Relaxed structures from a DFT study of the reaction O-SiH2(NEt2)* + H2O → O-SiH2(OH)* + HNEt2 (co-reactant's ligand exchange; following O-H* + SiH2(NEt2)2 → O-SiH2(NEt2)* + HNEt2; the grafted Si is bonded to one O of the surface) on amorphous InGaZnO4 with 6.9 OH per nm²

They can include metastable forms and reference structures, such as a clean host or a free molecule. Learned potentials proposed many of the starting structures, and made any amorphous part.

A slab (C4Ga12H27In12NO56SiZn12), relaxed in r2SCAN+rVV10 with the first 49 atoms held:
125
Lattice="10.829 0 0 0.3179 10.7511 0 0 0 30" pbc="T T F"
H 6.159 1.301 6.038
H 9.985 6.903 6
O 6.706 1.677 6.732
H 1.832 8.44 6.737
O 10.09 6.826 6.95
O 8.868 9.608 7.05
H 6.772 5.285 7.134
O 2.513 8.651 7.381
H 3.297 10.146 7.561
Zn 3.717 7.121 7.902
Zn 6.086 3.032 8.03
O 6.423 4.947 7.963
O 2.601 5.678 8.016
In 7.698 0.346 8.124
Zn 0.766 6.134 8.088
Ga 9.493 8.29 8.071
O 3.888 10.652 8.162
O 5.386 7.717 8.442
O 4.489 2.702 9.114
O 0.259 7.92 9.051
O 1.716 3.176 9.243
Zn 1.709 9.127 9.236
Ga 4.83 9.322 9.173
O 7.258 2.042 9.269
In 2.622 1.39 9.402
H 9.552 5.044 9.396
O 10.501 5.272 9.447
O 8.415 7.617 9.45
O 6.345 10.305 9.376
In 3.377 4.463 9.578
In 6.727 6.307 9.645
O 9.246 10.39 9.787
O 0.994 0.127 9.881
O 3.435 8.628 10.243
In 5.629 1.426 10.6
O 8.09 4.944 10.619
O 4.987 5.459 10.582
Ga 10.218 0.599 10.681
O 9.913 2.411 10.734
Zn 8.079 2.971 10.749
In 10.23 7.105 10.838
In 7.68 9.351 10.783
In 0.573 3.853 10.89
O 3.678 0.929 11.12
O 2.184 5.177 11.183
Zn 4.381 7.154 11.381
O 6.286 7.765 11.385
O 6.467 2.804 11.964
Zn 2.419 8.978 11.968
O 0.565 8.504 11.883
O 6.583 0.073 11.968
O 1.539 2.367 12.125
O 10.399 5.54 12.214
Zn 5.656 4.562 12.307
Ga 8.676 4.981 12.433
O 8.765 8.315 12.449
O 9.964 0.342 12.522
Ga 2.904 1.203 12.861
O 3.303 7.317 12.908
Ga 7.112 7.54 13.076
Ga 10.275 9.336 13.083
O 8.921 3.311 13.201
O 7.18 5.714 13.22
In 2.303 5.43 13.282
O 3.059 10.111 13.318
In 10.754 2.174 13.454
In 6.536 1.259 13.594
O 4.237 4.58 13.672
O 4.46 1.659 13.853
Zn 4.117 8.616 14.139
O 6.017 8.466 14.21
O 1.623 1.331 14.455
O 1.002 4.066 14.55
Ga 4.728 3.239 14.802
O 1.314 6.588 14.842
O 10.822 9.614 14.822
O 7.446 0.018 15.029
O 6.608 2.926 15.004
Ga 8.403 3.348 15.002
Zn 1.901 10.286 15.137
H 1.851 7.277 15.286
O 9.731 2.101 15.433
O 8.397 7.949 15.536
O 9.11 4.932 15.573
Ga 7.033 9.187 15.584
Zn 9.226 0.3 15.728
O 2.922 8.701 15.716
Ga 0.213 5.332 15.77
In 1.588 2.571 16.091
H 5.353 5.305 16.149
O 3.69 3.023 16.337
Zn 10.317 8.425 16.256
Ga 8.52 6.403 16.534
H 3.372 8.794 16.563
H 4.043 2.236 16.847
O 1.495 0.663 17.042
H 3.52 6.567 17.021
O 10.331 6.676 16.976
O 6.026 9.318 17.097
O 0.85 4.192 17.206
O 10.036 10.069 17.353
H 4.741 0.042 17.524
H 0.695 0.409 17.527
Si 5.855 5.251 17.559
H 6.129 8.519 17.629
H 3.245 0.512 17.66
O 4.171 0.815 17.715
O 7.133 6.267 17.661
H 6.316 3.883 17.919
H 0.285 4.145 17.982
C 3.383 6.386 18.092
H 9.392 10.014 18.064
H 2.493 5.751 18.173
H 2.205 8.17 18.413
N 4.559 5.675 18.577
H 3.952 8.409 18.674
C 3.119 7.711 18.802
H 3.889 3.067 19.299
H 2.509 4.123 19.62
C 3.517 3.862 19.947
C 4.444 5.071 19.903
H 2.973 7.571 19.875
H 5.445 4.771 20.228
H 4.112 5.828 20.623
H 3.446 3.472 20.965

A slab (C4Ga12H27In12NO56SiZn12), relaxed in r2SCAN+rVV10 with the first 49 atoms held:
125
Lattice="10.829 0 0 0.3179 10.7511 0 0 0 30" pbc="T T F"
H 6.159 1.301 6.038
H 9.985 6.903 6
O 6.706 1.677 6.732
H 1.832 8.44 6.737
O 10.09 6.826 6.95
O 8.868 9.608 7.05
H 6.772 5.285 7.134
O 2.513 8.651 7.381
H 3.297 10.146 7.561
Zn 3.717 7.121 7.902
Zn 6.086 3.032 8.03
O 6.423 4.947 7.963
O 2.601 5.678 8.016
In 7.698 0.346 8.124
Zn 0.766 6.134 8.088
Ga 9.493 8.29 8.071
O 3.888 10.652 8.162
O 5.386 7.717 8.442
O 4.489 2.702 9.114
O 0.259 7.92 9.051
O 1.716 3.176 9.243
Zn 1.709 9.127 9.236
Ga 4.83 9.322 9.173
O 7.258 2.042 9.269
In 2.622 1.39 9.402
H 9.552 5.044 9.396
O 10.501 5.272 9.447
O 8.415 7.617 9.45
O 6.345 10.305 9.376
In 3.377 4.463 9.578
In 6.727 6.307 9.645
O 9.246 10.39 9.787
O 0.994 0.127 9.881
O 3.435 8.628 10.243
In 5.629 1.426 10.6
O 8.09 4.944 10.619
O 4.987 5.459 10.582
Ga 10.218 0.599 10.681
O 9.913 2.411 10.734
Zn 8.079 2.971 10.749
In 10.23 7.105 10.838
In 7.68 9.351 10.783
In 0.573 3.853 10.89
O 3.678 0.929 11.12
O 2.184 5.177 11.183
Zn 4.381 7.154 11.381
O 6.286 7.765 11.385
O 6.467 2.804 11.964
Zn 2.419 8.978 11.968
O 0.561 8.509 11.883
O 6.567 0.066 11.968
O 1.541 2.363 12.126
O 10.4 5.544 12.214
Zn 5.671 4.57 12.29
Ga 8.676 4.988 12.433
O 8.754 8.322 12.445
O 9.96 0.346 12.52
Ga 2.902 1.197 12.861
O 3.301 7.318 12.906
Ga 7.102 7.55 13.095
Ga 10.261 9.339 13.075
O 8.926 3.317 13.198
O 7.181 5.72 13.22
In 2.305 5.428 13.279
O 3.071 10.107 13.314
In 10.757 2.175 13.451
In 6.521 1.244 13.593
O 4.249 4.59 13.641
O 4.442 1.66 13.881
Zn 4.084 8.587 14.188
O 5.997 8.459 14.253
O 1.625 1.32 14.462
O 0.976 4.051 14.538
Ga 4.737 3.252 14.775
O 1.33 6.57 14.843
O 10.807 9.621 14.812
O 7.449 0.005 15.011
O 6.613 2.912 14.977
Ga 8.409 3.339 14.994
Zn 1.894 10.261 15.099
H 1.856 7.28 15.284
O 9.737 2.097 15.435
O 8.411 7.894 15.445
O 9.115 4.908 15.603
Ga 7.075 9.169 15.59
Zn 9.222 0.301 15.726
O 2.836 8.655 15.715
Ga 0.225 5.332 15.763
H 5.588 5.199 16.024
In 1.561 2.566 16.09
Zn 10.338 8.423 16.24
O 3.644 3.134 16.288
Ga 8.542 6.41 16.517
H 3.209 8.87 16.609
H 3.869 3.763 17.014
O 10.34 6.681 16.969
O 1.487 0.712 17.078
O 0.925 4.242 17.208
O 6.367 9.246 17.263
O 9.967 10.04 17.343
Si 6.094 5.007 17.421
H 3.979 6.667 17.497
H 0.683 0.467 17.559
H 6.758 3.689 17.591
O 7.158 6.216 17.676
H 6.407 8.36 17.651
H 4.703 9.799 17.765
H 3.282 10.524 17.789
H 0.384 4.231 18.003
O 3.756 9.697 17.99
H 9.264 9.957 17.995
H 2.737 5.747 18.315
N 4.676 4.912 18.386
C 3.776 6.083 18.403
H 2.967 2.816 18.996
H 5.377 3.27 19.443
H 3.34 7.868 19.518
C 4.641 4.064 19.584
C 3.943 6.968 19.627
H 4.984 7.279 19.742
C 3.275 3.443 19.836
H 2.51 4.205 19.997
H 4.952 4.632 20.469
H 3.638 6.452 20.54
H 3.312 2.814 20.726

A slab (C4Ga12H27In12NO56SiZn12), relaxed in r2SCAN+rVV10 with the first 49 atoms held:
125
Lattice="10.829 0 0 0.3179 10.7511 0 0 0 30" pbc="T T F"
H 6.159 1.301 6.038
H 9.985 6.903 6
O 6.706 1.677 6.732
H 1.832 8.44 6.737
O 10.09 6.826 6.95
O 8.868 9.608 7.05
H 6.772 5.285 7.134
O 2.513 8.651 7.381
H 3.297 10.146 7.561
Zn 3.717 7.121 7.902
Zn 6.086 3.032 8.03
O 6.423 4.947 7.963
O 2.601 5.678 8.016
In 7.698 0.346 8.124
Zn 0.766 6.134 8.088
Ga 9.493 8.29 8.071
O 3.888 10.652 8.162
O 5.386 7.717 8.442
O 4.489 2.702 9.114
O 0.259 7.92 9.051
O 1.716 3.176 9.243
Zn 1.709 9.127 9.236
Ga 4.83 9.322 9.173
O 7.258 2.042 9.269
In 2.622 1.39 9.402
H 9.552 5.044 9.396
O 10.501 5.272 9.447
O 8.415 7.617 9.45
O 6.345 10.305 9.376
In 3.377 4.463 9.578
In 6.727 6.307 9.645
O 9.246 10.39 9.787
O 0.994 0.127 9.881
O 3.435 8.628 10.243
In 5.629 1.426 10.6
O 8.09 4.944 10.619
O 4.987 5.459 10.582
Ga 10.218 0.599 10.681
O 9.913 2.411 10.734
Zn 8.079 2.971 10.749
In 10.23 7.105 10.838
In 7.68 9.351 10.783
In 0.573 3.853 10.89
O 3.678 0.929 11.12
O 2.184 5.177 11.183
Zn 4.381 7.154 11.381
O 6.286 7.765 11.385
O 6.467 2.804 11.964
Zn 2.419 8.978 11.968
O 0.559 8.51 11.885
O 6.578 0.071 11.972
O 1.535 2.36 12.128
O 10.405 5.546 12.212
Zn 5.672 4.567 12.287
Ga 8.682 4.988 12.43
O 9.957 0.34 12.524
O 8.761 8.313 12.474
Ga 2.894 1.197 12.865
O 3.295 7.322 12.899
Ga 7.098 7.537 13.068
Ga 10.278 9.336 13.097
O 8.925 3.321 13.196
O 7.186 5.713 13.213
In 2.301 5.437 13.279
O 3.054 10.113 13.319
In 10.744 2.171 13.448
In 6.517 1.234 13.612
O 4.25 4.607 13.641
O 4.435 1.67 13.889
O 6.013 8.434 14.204
Zn 4.105 8.606 14.157
O 1.607 1.32 14.467
O 0.961 4.074 14.529
Ga 4.742 3.27 14.77
O 1.334 6.593 14.845
O 10.791 9.607 14.848
O 6.615 2.919 14.977
Ga 8.409 3.378 14.993
O 7.714 10.747 15.073
Zn 1.904 10.275 15.171
H 1.863 7.273 15.312
O 9.719 2.11 15.434
O 9.09 4.979 15.568
Zn 9.181 0.309 15.726
Ga 0.197 5.367 15.749
O 2.929 8.704 15.749
Ga 6.88 9.205 15.661
O 8.273 8.01 15.854
In 1.528 2.584 16.078
H 5.703 5.164 16.053
O 3.638 3.16 16.291
Zn 10.249 8.474 16.332
H 3.567 8.873 16.465
Ga 8.523 6.388 16.668
O 5.554 9.275 16.876
H 3.818 3.849 16.987
H 3.975 6.617 17.02
O 10.348 6.695 16.987
O 1.503 0.718 17.078
O 0.888 4.252 17.178
H 5.357 10.142 17.281
H 4.305 1.599 17.436
O 10.067 10.154 17.383
H 0.685 0.455 17.531
Si 6.051 4.915 17.49
H 6.441 3.499 17.723
H 3.206 0.639 17.844
O 7.278 5.898 17.873
O 4.157 0.819 17.989
H 0.422 4.276 18.018
H 2.653 5.974 17.975
C 3.709 6.261 18.021
H 9.441 10.117 18.112
N 4.524 5.057 18.281
H 3.305 8.249 18.731
C 3.906 7.386 19.025
H 2.655 3.191 19.129
H 4.95 7.701 19.057
C 4.356 4.441 19.606
H 5.045 3.594 19.66
H 2.218 4.758 19.842
C 2.944 3.943 19.867
H 3.587 7.093 20.027
H 4.652 5.141 20.396
H 2.894 3.479 20.853

A slab (C4Ga12H27In12NO56SiZn12), relaxed in r2SCAN+rVV10 with the first 49 atoms held:
125
Lattice="10.829 0 0 0.3179 10.7511 0 0 0 30" pbc="T T F"
H 6.159 1.301 6.038
H 9.985 6.903 6
O 6.706 1.677 6.732
H 1.832 8.44 6.737
O 10.09 6.826 6.95
O 8.868 9.608 7.05
H 6.772 5.285 7.134
O 2.513 8.651 7.381
H 3.297 10.146 7.561
Zn 3.717 7.121 7.902
Zn 6.086 3.032 8.03
O 6.423 4.947 7.963
O 2.601 5.678 8.016
In 7.698 0.346 8.124
Zn 0.766 6.134 8.088
Ga 9.493 8.29 8.071
O 3.888 10.652 8.162
O 5.386 7.717 8.442
O 4.489 2.702 9.114
O 0.259 7.92 9.051
O 1.716 3.176 9.243
Zn 1.709 9.127 9.236
Ga 4.83 9.322 9.173
O 7.258 2.042 9.269
In 2.622 1.39 9.402
H 9.552 5.044 9.396
O 10.501 5.272 9.447
O 8.415 7.617 9.45
O 6.345 10.305 9.376
In 3.377 4.463 9.578
In 6.727 6.307 9.645
O 9.246 10.39 9.787
O 0.994 0.127 9.881
O 3.435 8.628 10.243
In 5.629 1.426 10.6
O 8.09 4.944 10.619
O 4.987 5.459 10.582
Ga 10.218 0.599 10.681
O 9.913 2.411 10.734
Zn 8.079 2.971 10.749
In 10.23 7.105 10.838
In 7.68 9.351 10.783
In 0.573 3.853 10.89
O 3.678 0.929 11.12
O 2.184 5.177 11.183
Zn 4.381 7.154 11.381
O 6.286 7.765 11.385
O 6.467 2.804 11.964
Zn 2.419 8.978 11.968
O 0.56 8.508 11.884
O 6.575 0.07 11.967
O 1.54 2.364 12.124
O 10.401 5.542 12.213
Zn 5.668 4.569 12.294
Ga 8.681 4.978 12.433
O 9.966 0.344 12.523
O 8.761 8.318 12.464
Ga 2.903 1.197 12.868
O 3.302 7.316 12.905
Ga 7.106 7.533 13.07
Ga 10.278 9.341 13.096
O 8.923 3.311 13.207
O 7.185 5.71 13.216
In 2.313 5.421 13.282
O 3.055 10.109 13.319
In 10.76 2.17 13.457
In 6.551 1.264 13.587
O 4.256 4.586 13.653
O 4.459 1.652 13.885
Zn 4.103 8.619 14.143
O 6.009 8.446 14.205
O 1.643 1.335 14.458
O 0.968 4.062 14.537
Ga 4.739 3.243 14.785
O 10.816 9.605 14.836
O 1.366 6.567 14.861
O 7.475 0.018 15.003
O 6.618 2.917 15
Ga 8.416 3.356 15.008
Zn 1.887 10.292 15.185
H 1.879 7.269 15.311
O 9.739 2.105 15.444
O 9.103 4.945 15.598
Ga 6.998 9.217 15.564
O 8.326 7.957 15.66
O 2.945 8.715 15.746
Zn 9.226 0.31 15.79
Ga 0.22 5.343 15.761
In 1.54 2.556 16.103
H 5.73 5.207 16.07
O 3.634 3.146 16.295
Zn 10.297 8.465 16.316
H 3.467 8.866 16.544
Ga 8.549 6.407 16.608
O 1.429 0.667 17.02
H 3.834 3.801 17.001
H 3.921 6.59 16.98
O 10.363 6.689 16.972
O 5.846 9.466 16.972
H 5.628 10.4 17.065
O 0.9 4.233 17.204
O 9.98 10.071 17.403
H 0.654 0.424 17.547
Si 6.083 5.017 17.513
H 6.548 3.634 17.791
O 7.275 6.074 17.853
H 0.371 4.222 18.007
H 2.643 5.915 17.966
C 3.679 6.27 17.999
H 9.267 9.838 18.028
N 4.57 5.141 18.32
H 7.007 9.116 18.296
H 3.117 8.252 18.636
O 7.799 8.911 18.838
C 3.793 7.452 18.95
H 4.809 7.849 18.968
H 7.745 7.955 18.958
H 2.815 3.183 19.172
C 4.414 4.561 19.66
H 5.169 3.777 19.765
H 2.254 4.724 19.842
C 3.036 3.965 19.902
H 3.506 7.18 19.967
H 4.632 5.308 20.433
H 2.993 3.521 20.897

A slab (Ga12H16In12O56SiZn12), relaxed in r2SCAN+rVV10 with the first 49 atoms held:
109
Lattice="10.829 0 0 0.3179 10.7511 0 0 0 30" pbc="T T F"
H 6.159 1.301 6.038
H 9.985 6.903 6
O 6.706 1.677 6.732
H 1.832 8.44 6.737
O 10.09 6.826 6.95
O 8.868 9.608 7.05
H 6.772 5.285 7.134
O 2.513 8.651 7.381
H 3.297 10.146 7.561
Zn 3.717 7.121 7.902
Zn 6.086 3.032 8.03
O 6.423 4.947 7.963
O 2.601 5.678 8.016
In 7.698 0.346 8.124
Zn 0.766 6.134 8.088
Ga 9.493 8.29 8.071
O 3.888 10.652 8.162
O 5.386 7.717 8.442
O 4.489 2.702 9.114
O 0.259 7.92 9.051
O 1.716 3.176 9.243
Zn 1.709 9.127 9.236
Ga 4.83 9.322 9.173
O 7.258 2.042 9.269
In 2.622 1.39 9.402
H 9.552 5.044 9.396
O 10.501 5.272 9.447
O 8.415 7.617 9.45
O 6.345 10.305 9.376
In 3.377 4.463 9.578
In 6.727 6.307 9.645
O 9.246 10.39 9.787
O 0.994 0.127 9.881
O 3.435 8.628 10.243
In 5.629 1.426 10.6
O 8.09 4.944 10.619
O 4.987 5.459 10.582
Ga 10.218 0.599 10.681
O 9.913 2.411 10.734
Zn 8.079 2.971 10.749
In 10.23 7.105 10.838
In 7.68 9.351 10.783
In 0.573 3.853 10.89
O 3.678 0.929 11.12
O 2.184 5.177 11.183
Zn 4.381 7.154 11.381
O 6.286 7.765 11.385
O 6.467 2.804 11.964
Zn 2.419 8.978 11.968
O 0.562 8.506 11.883
O 6.573 0.072 11.965
O 1.549 2.357 12.118
O 10.394 5.533 12.21
Zn 5.664 4.574 12.286
Ga 8.674 4.974 12.44
O 9.973 0.342 12.523
O 8.76 8.322 12.458
Ga 2.908 1.185 12.873
O 3.303 7.307 12.902
Ga 7.106 7.545 13.083
Ga 10.279 9.338 13.093
O 8.904 3.285 13.192
O 7.176 5.717 13.216
In 2.298 5.422 13.274
O 3.068 10.095 13.331
In 10.766 2.175 13.44
In 6.558 1.291 13.571
O 4.235 4.562 13.62
O 4.467 1.647 13.886
O 6.012 8.478 14.232
Zn 4.099 8.588 14.161
O 1.64 1.32 14.456
O 0.976 4.056 14.525
Ga 4.733 3.247 14.774
O 1.278 6.599 14.787
O 10.823 9.605 14.836
O 7.543 0.052 14.937
O 6.609 2.944 15.032
Ga 8.413 3.349 15.001
H 1.821 7.306 15.211
Zn 1.912 10.282 15.21
O 9.771 2.134 15.453
O 9.128 4.948 15.497
O 8.361 7.93 15.525
Ga 7.092 9.255 15.521
Zn 9.295 0.322 15.731
Ga 0.213 5.354 15.736
O 2.859 8.621 15.695
H 5.221 5.576 15.882
In 1.497 2.559 16.09
O 3.623 3.111 16.279
Zn 10.283 8.419 16.265
Ga 8.491 6.368 16.496
H 3.266 8.425 16.552
O 1.405 0.671 17.007
H 3.774 3.787 16.953
O 10.288 6.662 16.965
O 6.272 9.499 17.135
O 0.97 4.29 17.171
H 5.912 10.383 17.246
Si 5.498 5.997 17.296
O 9.936 10.043 17.358
O 7.094 5.989 17.549
H 5.323 8.245 17.504
H 0.665 0.422 17.576
O 4.766 7.422 17.585
H 0.538 4.373 18.025
H 9.221 9.971 17.997
H 4.843 4.993 18.186

A slab (Ga12H16In12O56SiZn12), relaxed in r2SCAN+rVV10 with the first 49 atoms held:
109
Lattice="10.829 0 0 0.3179 10.7511 0 0 0 30" pbc="T T F"
H 6.159 1.301 6.038
H 9.985 6.903 6
O 6.706 1.677 6.732
H 1.832 8.44 6.737
O 10.09 6.826 6.95
O 8.868 9.608 7.05
H 6.772 5.285 7.134
O 2.513 8.651 7.381
H 3.297 10.146 7.561
Zn 3.717 7.121 7.902
Zn 6.086 3.032 8.03
O 6.423 4.947 7.963
O 2.601 5.678 8.016
In 7.698 0.346 8.124
Zn 0.766 6.134 8.088
Ga 9.493 8.29 8.071
O 3.888 10.652 8.162
O 5.386 7.717 8.442
O 4.489 2.702 9.114
O 0.259 7.92 9.051
O 1.716 3.176 9.243
Zn 1.709 9.127 9.236
Ga 4.83 9.322 9.173
O 7.258 2.042 9.269
In 2.622 1.39 9.402
H 9.552 5.044 9.396
O 10.501 5.272 9.447
O 8.415 7.617 9.45
O 6.345 10.305 9.376
In 3.377 4.463 9.578
In 6.727 6.307 9.645
O 9.246 10.39 9.787
O 0.994 0.127 9.881
O 3.435 8.628 10.243
In 5.629 1.426 10.6
O 8.09 4.944 10.619
O 4.987 5.459 10.582
Ga 10.218 0.599 10.681
O 9.913 2.411 10.734
Zn 8.079 2.971 10.749
In 10.23 7.105 10.838
In 7.68 9.351 10.783
In 0.573 3.853 10.89
O 3.678 0.929 11.12
O 2.184 5.177 11.183
Zn 4.381 7.154 11.381
O 6.286 7.765 11.385
O 6.467 2.804 11.964
Zn 2.419 8.978 11.968
O 0.558 8.507 11.889
O 6.562 0.063 11.981
O 1.546 2.366 12.115
O 10.396 5.541 12.209
Zn 5.656 4.55 12.278
Ga 8.679 4.971 12.436
O 9.958 0.334 12.522
O 8.754 8.308 12.48
Ga 2.913 1.21 12.881
O 3.306 7.319 12.905
Ga 7.098 7.519 13.056
Ga 10.273 9.333 13.1
O 8.916 3.297 13.197
O 7.178 5.696 13.218
In 2.312 5.419 13.274
O 3.093 10.11 13.308
In 10.752 2.169 13.429
In 6.508 1.269 13.605
O 4.255 4.598 13.631
O 4.447 1.725 13.897
Zn 4.106 8.631 14.15
O 6.003 8.303 14.281
O 1.6 1.29 14.432
O 0.977 4.052 14.518
O 1.359 6.579 14.836
Ga 4.762 3.321 14.851
O 10.777 9.578 14.855
O 6.636 2.908 15.029
Ga 8.424 3.368 15.007
O 7.767 10.723 14.985
Zn 1.882 10.263 15.199
H 5.24 5.91 15.35
H 1.886 7.27 15.295
O 9.749 2.111 15.446
O 9.143 4.974 15.511
Ga 6.923 9.218 15.621
Zn 9.209 0.307 15.713
Ga 0.247 5.348 15.743
O 2.92 8.675 15.738
O 8.257 7.994 15.921
In 1.476 2.516 16.076
O 5.238 5.269 16.074
O 3.584 3.035 16.297
Zn 10.244 8.457 16.353
H 3.474 8.845 16.514
Ga 8.557 6.332 16.637
O 5.607 9.546 16.829
H 3.66 3.757 16.931
O 1.396 0.637 17.003
O 10.366 6.668 16.979
H 5.54 10.482 17.045
O 0.962 4.246 17.176
O 9.996 10.132 17.389
H 0.605 0.388 17.506
Si 5.714 5.716 17.612
O 7.312 5.719 17.777
H 5.11 7.034 17.901
H 0.499 4.303 18.016
H 9.342 10.084 18.091
H 5.125 4.64 18.447

A slab (Ga12H16In12O56SiZn12), relaxed in r2SCAN+rVV10 with the first 49 atoms held:
109
Lattice="10.829 0 0 0.3179 10.7511 0 0 0 30" pbc="T T F"
H 6.159 1.301 6.038
H 9.985 6.903 6
O 6.706 1.677 6.732
H 1.832 8.44 6.737
O 10.09 6.826 6.95
O 8.868 9.608 7.05
H 6.772 5.285 7.134
O 2.513 8.651 7.381
H 3.297 10.146 7.561
Zn 3.717 7.121 7.902
Zn 6.086 3.032 8.03
O 6.423 4.947 7.963
O 2.601 5.678 8.016
In 7.698 0.346 8.124
Zn 0.766 6.134 8.088
Ga 9.493 8.29 8.071
O 3.888 10.652 8.162
O 5.386 7.717 8.442
O 4.489 2.702 9.114
O 0.259 7.92 9.051
O 1.716 3.176 9.243
Zn 1.709 9.127 9.236
Ga 4.83 9.322 9.173
O 7.258 2.042 9.269
In 2.622 1.39 9.402
H 9.552 5.044 9.396
O 10.501 5.272 9.447
O 8.415 7.617 9.45
O 6.345 10.305 9.376
In 3.377 4.463 9.578
In 6.727 6.307 9.645
O 9.246 10.39 9.787
O 0.994 0.127 9.881
O 3.435 8.628 10.243
In 5.629 1.426 10.6
O 8.09 4.944 10.619
O 4.987 5.459 10.582
Ga 10.218 0.599 10.681
O 9.913 2.411 10.734
Zn 8.079 2.971 10.749
In 10.23 7.105 10.838
In 7.68 9.351 10.783
In 0.573 3.853 10.89
O 3.678 0.929 11.12
O 2.184 5.177 11.183
Zn 4.381 7.154 11.381
O 6.286 7.765 11.385
O 6.467 2.804 11.964
Zn 2.419 8.978 11.968
O 0.559 8.51 11.882
O 6.579 0.075 11.961
O 1.55 2.357 12.117
O 10.393 5.532 12.207
Zn 5.668 4.578 12.294
Ga 8.674 4.975 12.441
O 9.974 0.345 12.525
O 8.758 8.322 12.467
Ga 2.904 1.178 12.871
O 3.305 7.307 12.901
Ga 7.099 7.549 13.08
Ga 10.278 9.34 13.095
O 8.901 3.286 13.194
O 7.177 5.722 13.216
In 2.307 5.42 13.277
O 3.064 10.092 13.334
In 10.766 2.18 13.441
In 6.572 1.29 13.569
O 4.262 4.592 13.663
O 4.471 1.637 13.874
O 6.016 8.496 14.218
Zn 4.099 8.582 14.166
O 1.639 1.322 14.455
O 0.978 4.057 14.519
Ga 4.733 3.225 14.767
O 1.271 6.601 14.769
O 10.813 9.603 14.841
O 7.545 0.045 14.936
O 6.61 2.942 15.028
Ga 8.412 3.359 15.005
H 1.809 7.312 15.195
Zn 1.903 10.285 15.21
O 9.769 2.139 15.455
O 9.126 4.963 15.487
Ga 7.066 9.263 15.535
O 8.333 7.945 15.616
Zn 9.291 0.327 15.731
Ga 0.212 5.361 15.727
O 2.845 8.622 15.686
In 1.5 2.563 16.09
O 3.624 3.121 16.27
Zn 10.269 8.427 16.284
Ga 8.493 6.358 16.531
H 3.243 8.412 16.541
H 3.781 3.832 16.908
O 1.411 0.675 17.008
O 10.303 6.664 16.964
O 6.202 9.559 17.117
O 0.962 4.291 17.165
H 5.829 10.442 17.193
O 4.883 7.345 17.373
H 5.324 8.237 17.397
O 9.961 10.067 17.368
H 0.658 0.425 17.561
O 7.183 5.868 17.631
H 4.845 4.914 17.791
H 0.523 4.373 18.015
H 9.258 10.009 18.022
Si 5.666 6.119 18.114
H 5.671 6.3 19.586

A slab (Ga12H16In12O56SiZn12), relaxed in r2SCAN+rVV10 with the first 49 atoms held:
109
Lattice="10.829 0 0 0.3179 10.7511 0 0 0 30" pbc="T T F"
H 6.159 1.301 6.038
H 9.985 6.903 6
O 6.706 1.677 6.732
H 1.832 8.44 6.737
O 10.09 6.826 6.95
O 8.868 9.608 7.05
H 6.772 5.285 7.134
O 2.513 8.651 7.381
H 3.297 10.146 7.561
Zn 3.717 7.121 7.902
Zn 6.086 3.032 8.03
O 6.423 4.947 7.963
O 2.601 5.678 8.016
In 7.698 0.346 8.124
Zn 0.766 6.134 8.088
Ga 9.493 8.29 8.071
O 3.888 10.652 8.162
O 5.386 7.717 8.442
O 4.489 2.702 9.114
O 0.259 7.92 9.051
O 1.716 3.176 9.243
Zn 1.709 9.127 9.236
Ga 4.83 9.322 9.173
O 7.258 2.042 9.269
In 2.622 1.39 9.402
H 9.552 5.044 9.396
O 10.501 5.272 9.447
O 8.415 7.617 9.45
O 6.345 10.305 9.376
In 3.377 4.463 9.578
In 6.727 6.307 9.645
O 9.246 10.39 9.787
O 0.994 0.127 9.881
O 3.435 8.628 10.243
In 5.629 1.426 10.6
O 8.09 4.944 10.619
O 4.987 5.459 10.582
Ga 10.218 0.599 10.681
O 9.913 2.411 10.734
Zn 8.079 2.971 10.749
In 10.23 7.105 10.838
In 7.68 9.351 10.783
In 0.573 3.853 10.89
O 3.678 0.929 11.12
O 2.184 5.177 11.183
Zn 4.381 7.154 11.381
O 6.286 7.765 11.385
O 6.467 2.804 11.964
Zn 2.419 8.978 11.968
O 0.561 8.507 11.883
O 6.575 0.073 11.965
O 1.549 2.357 12.117
O 10.394 5.532 12.209
Zn 5.665 4.575 12.286
Ga 8.674 4.974 12.44
O 9.974 0.343 12.524
O 8.76 8.322 12.46
Ga 2.908 1.184 12.873
O 3.304 7.307 12.903
Ga 7.105 7.545 13.082
Ga 10.279 9.339 13.094
O 8.904 3.285 13.192
O 7.176 5.717 13.214
In 2.299 5.422 13.275
O 3.067 10.094 13.333
In 10.768 2.178 13.442
In 6.562 1.291 13.571
O 4.235 4.56 13.619
O 4.469 1.643 13.885
O 6.014 8.478 14.23
Zn 4.1 8.587 14.162
O 1.642 1.322 14.456
O 0.976 4.055 14.524
Ga 4.734 3.243 14.771
O 1.281 6.596 14.788
O 10.822 9.604 14.838
O 7.543 0.053 14.94
O 6.609 2.945 15.031
Ga 8.413 3.351 15.001
H 1.821 7.307 15.212
Zn 1.911 10.282 15.207
O 9.771 2.136 15.454
O 9.127 4.952 15.495
O 8.359 7.938 15.542
Ga 7.087 9.258 15.524
Zn 9.296 0.323 15.732
Ga 0.212 5.354 15.736
O 2.86 8.622 15.696
H 5.231 5.629 15.855
In 1.502 2.56 16.092
O 3.628 3.115 16.277
Zn 10.282 8.422 16.272
Ga 8.491 6.369 16.5
H 3.258 8.432 16.558
O 1.409 0.671 17.006
H 3.786 3.787 16.954
O 10.289 6.663 16.967
O 6.241 9.503 17.124
O 0.97 4.29 17.17
H 5.892 10.392 17.236
Si 5.496 6.003 17.283
O 9.952 10.052 17.362
O 7.09 5.984 17.548
H 5.304 8.244 17.521
H 0.662 0.422 17.568
O 4.761 7.415 17.621
H 0.546 4.377 18.027
H 9.25 9.986 18.016
H 4.833 4.972 18.136
